Relaxed structures: Pm-3m Ni3Si(100) on Fm-3m Ag(111)

3 cells of Ni3Si(100) on 5 of Ag(111), with [011] along [1-21]; the film is strained by +2.2% and −1.6% in the plane and −0.3% along its normal. The learned potential PET-MAD placed the film on the substrate, for up to three pairs of terminations. DFT then relaxed up to 6 Å on each side of the interface, with the rest of the substrate held and the rest of the film rigid, and the same atoms of each slab alone.

The interface (25 Ag, 36 Ni and 12 Si atoms), relaxed in r2SCAN+rVV10:
73
Lattice="0 5.0002 0 -7.2172 -2.5001 0 0 0 38.4" pbc="T T F"
Ag -7.216 -0.834 7.418
Ag -4.329 -0.834 7.418
Ag -5.772 1.666 7.418
Ag -2.886 1.666 7.418
Ag -1.442 4.166 7.418
Ag -5.773 -0.004 9.777
Ag -2.886 -0.004 9.777
Ag -7.216 2.496 9.777
Ag -4.329 2.496 9.777
Ag -1.442 2.496 9.777
Ag -5.774 -1.667 12.127
Ag -4.33 0.833 12.127
Ag -1.443 0.833 12.127
Ag -2.887 3.334 12.127
Ag 0 3.334 12.127
Ag -4.341 -0.847 14.46
Ag -5.753 1.649 14.46
Ag -2.866 1.669 14.476
Ag -0.003 1.674 14.472
Ag -1.443 4.158 14.49
Ag -5.841 0 16.849
Ag -2.974 -0.001 16.782
Ag -7.173 2.498 16.754
Ag -4.283 2.5 16.818
Ag -1.44 2.496 16.908
Ni -4.985 -1.253 18.99
Ni -4.978 1.24 18.994
Ni -2.578 1.254 19
Ni -0.172 1.266 18.992
Ni -2.582 3.723 18.995
Ni -0.17 3.727 18.984
Si -6.192 -0.004 20.635
Si -1.375 -0.009 20.606
Si -3.776 2.492 20.635
Ni -3.784 -0.013 20.672
Ni -6.186 2.494 20.664
Ni -1.372 2.497 20.69
Ni -4.985 -1.258 22.371
Ni -4.984 1.244 22.371
Ni -2.579 1.24 22.372
Ni -0.172 1.24 22.373
Ni -2.578 3.745 22.377
Ni -0.17 3.748 22.374
Si -6.186 -0.007 24.092
Ni -3.781 -0.007 24.092
Si -1.375 -0.007 24.092
Ni -6.186 2.493 24.092
Si -3.781 2.493 24.092
Ni -1.375 2.493 24.092
Ni -4.984 -1.257 25.816
Ni -4.984 1.243 25.816
Ni -2.578 1.243 25.816
Ni -0.172 1.243 25.816
Ni -2.578 3.743 25.816
Ni -0.172 3.743 25.816
Si -6.183 -0.006 27.516
Ni -3.781 -0.006 27.531
Si -1.372 -0.006 27.516
Ni -6.186 2.494 27.531
Si -3.777 2.494 27.516
Ni -1.375 2.494 27.531
Ni -4.981 -1.256 29.254
Ni -4.982 1.247 29.255
Ni -2.575 1.244 29.254
Ni -0.17 1.247 29.255
Ni -2.576 3.747 29.255
Ni -0.169 3.744 29.254
Si -6.181 -0.004 30.863
Si -1.37 -0.004 30.863
Si -3.775 2.496 30.863
Ni -3.777 -0.004 30.997
Ni -6.183 2.496 30.997
Ni -1.371 2.496 30.997

The strained slab of Pm-3m Ni3Si(100) alone (36 Ni and 12 Si atoms), relaxed in r2SCAN+rVV10:
48
Lattice="0 5.0002 0 -7.2172 -2.5001 0 0 0 25.6" pbc="T T F"
Ni -4.984 -1.257 6.809
Ni -4.985 1.244 6.809
Ni -2.581 1.248 6.809
Ni -0.174 1.24 6.808
Ni -2.577 3.749 6.809
Ni -0.172 3.739 6.811
Si -6.188 -0.009 8.402
Si -1.376 -0.005 8.402
Si -3.782 2.496 8.402
Ni -3.783 -0.005 8.458
Ni -6.188 2.493 8.458
Ni -1.377 2.492 8.458
Ni -4.985 -1.257 10.157
Ni -4.986 1.243 10.159
Ni -2.579 1.243 10.157
Ni -0.173 1.244 10.159
Ni -2.58 3.743 10.158
Ni -0.175 3.744 10.156
Si -6.188 -0.007 11.874
Ni -3.782 -0.007 11.874
Si -1.377 -0.007 11.874
Ni -6.188 2.493 11.874
Si -3.782 2.493 11.874
Ni -1.377 2.493 11.874
Ni -4.985 -1.257 13.598
Ni -4.985 1.243 13.598
Ni -2.579 1.243 13.598
Ni -0.174 1.243 13.598
Ni -2.579 3.743 13.598
Ni -0.174 3.743 13.598
Si -6.185 -0.006 15.297
Ni -3.782 -0.006 15.312
Si -1.373 -0.006 15.297
Ni -6.188 2.494 15.312
Si -3.779 2.494 15.297
Ni -1.376 2.494 15.312
Ni -4.982 -1.256 17.036
Ni -4.983 1.247 17.037
Ni -2.576 1.244 17.036
Ni -0.172 1.247 17.037
Ni -2.577 3.747 17.037
Ni -0.171 3.744 17.036
Si -6.183 -0.004 18.645
Si -1.371 -0.004 18.645
Si -3.777 2.496 18.645
Ni -3.778 -0.004 18.778
Ni -6.184 2.496 18.778
Ni -1.373 2.496 18.778

The interface (25 Ag, 36 Ni and 12 Si atoms), relaxed in r2SCAN+rVV10:
73
Lattice="0 5.0002 0 -7.2172 -2.5001 0 0 0 38.4" pbc="T T F"
Ag -7.216 -0.834 7.426
Ag -4.329 -0.834 7.426
Ag -5.772 1.666 7.426
Ag -2.886 1.666 7.426
Ag -1.442 4.166 7.426
Ag -5.773 -0.004 9.785
Ag -2.886 -0.004 9.785
Ag -7.216 2.496 9.785
Ag -4.329 2.496 9.785
Ag -1.442 2.496 9.785
Ag -5.774 -1.667 12.135
Ag -4.33 0.833 12.135
Ag -1.443 0.833 12.135
Ag -2.887 3.334 12.135
Ag 0 3.334 12.135
Ag -7.213 -0.836 14.498
Ag -4.325 -0.819 14.463
Ag -5.75 1.663 14.493
Ag -2.877 1.694 14.456
Ag -1.438 4.168 14.476
Ag -5.814 -0.054 16.848
Ag -2.91 0.088 16.782
Ag -7.197 2.426 16.8
Ag -4.293 2.569 16.838
Ag -1.446 2.508 16.863
Ni -5.061 1.272 18.988
Ni -0.223 1.345 18.979
Ni -2.679 3.69 18.97
Si -5.061 -1.234 19.172
Si -2.648 1.269 19.156
Si -0.253 3.767 19.161
Ni -3.852 0.008 20.744
Ni -1.451 0.019 20.726
Ni -6.258 0.033 20.788
Ni -6.266 2.53 20.751
Ni -3.859 2.505 20.785
Ni -1.452 2.519 20.779
Si -5.059 -1.231 22.52
Ni -5.058 1.268 22.491
Si -2.652 1.267 22.519
Ni -0.252 1.257 22.487
Ni -2.651 3.783 22.486
Si -0.249 3.772 22.52
Ni -6.262 0.019 24.219
Ni -3.856 0.019 24.219
Ni -1.451 0.019 24.219
Ni -6.262 2.519 24.219
Ni -3.856 2.519 24.219
Ni -1.451 2.519 24.219
Si -5.059 -1.231 25.944
Ni -5.059 1.269 25.944
Si -2.654 1.269 25.944
Ni -0.248 1.269 25.944
Ni -2.654 3.77 25.944
Si -0.248 3.769 25.944
Ni -6.263 0.02 27.652
Ni -3.858 0.02 27.652
Ni -1.452 0.02 27.652
Ni -6.264 2.52 27.652
Ni -3.858 2.52 27.652
Ni -1.452 2.52 27.652
Si -5.058 -1.229 29.401
Ni -5.06 1.271 29.356
Si -2.652 1.271 29.401
Ni -0.249 1.271 29.356
Ni -2.655 3.771 29.356
Si -0.246 3.771 29.401
Ni -6.261 0.02 30.992
Ni -3.857 0.022 30.993
Ni -1.45 0.02 30.992
Ni -6.262 2.522 30.993
Ni -3.855 2.52 30.992
Ni -1.451 2.522 30.993

The strained slab of Pm-3m Ni3Si(100) alone (36 Ni and 12 Si atoms), relaxed in r2SCAN+rVV10:
48
Lattice="0 5.0002 0 -7.2172 -2.5001 0 0 0 25.6" pbc="T T F"
Ni -5.059 1.272 6.771
Ni -0.248 1.272 6.771
Ni -2.653 3.772 6.771
Si -5.059 -1.228 6.965
Si -2.653 1.272 6.965
Si -0.248 3.772 6.965
Ni -6.262 0.022 8.548
Ni -3.856 0.022 8.543
Ni -1.45 0.022 8.548
Ni -6.262 2.522 8.543
Ni -3.856 2.522 8.548
Ni -1.45 2.522 8.543
Si -5.059 -1.228 10.324
Ni -5.059 1.272 10.263
Si -2.653 1.272 10.324
Ni -0.248 1.272 10.263
Ni -2.653 3.772 10.264
Si -0.248 3.772 10.324
Ni -6.262 0.022 12.004
Ni -3.857 0.022 12.004
Ni -1.451 0.022 12.004
Ni -6.262 2.522 12.004
Ni -3.857 2.522 12.004
Ni -1.451 2.522 12.004
Si -5.059 -1.228 13.728
Ni -5.059 1.272 13.728
Si -2.654 1.272 13.728
Ni -0.248 1.272 13.728
Ni -2.654 3.772 13.728
Si -0.248 3.772 13.728
Ni -6.264 0.023 15.436
Ni -3.858 0.022 15.437
Ni -1.452 0.023 15.436
Ni -6.264 2.522 15.437
Ni -3.858 2.523 15.436
Ni -1.452 2.522 15.437
Ni -5.06 1.273 17.141
Ni -0.249 1.273 17.141
Ni -2.655 3.774 17.141
Si -5.058 -1.226 17.185
Si -2.652 1.274 17.185
Si -0.246 3.774 17.185
Ni -6.261 0.023 18.776
Ni -3.857 0.024 18.777
Ni -1.45 0.023 18.776
Ni -6.262 2.524 18.777
Ni -3.855 2.523 18.776
Ni -1.451 2.524 18.777
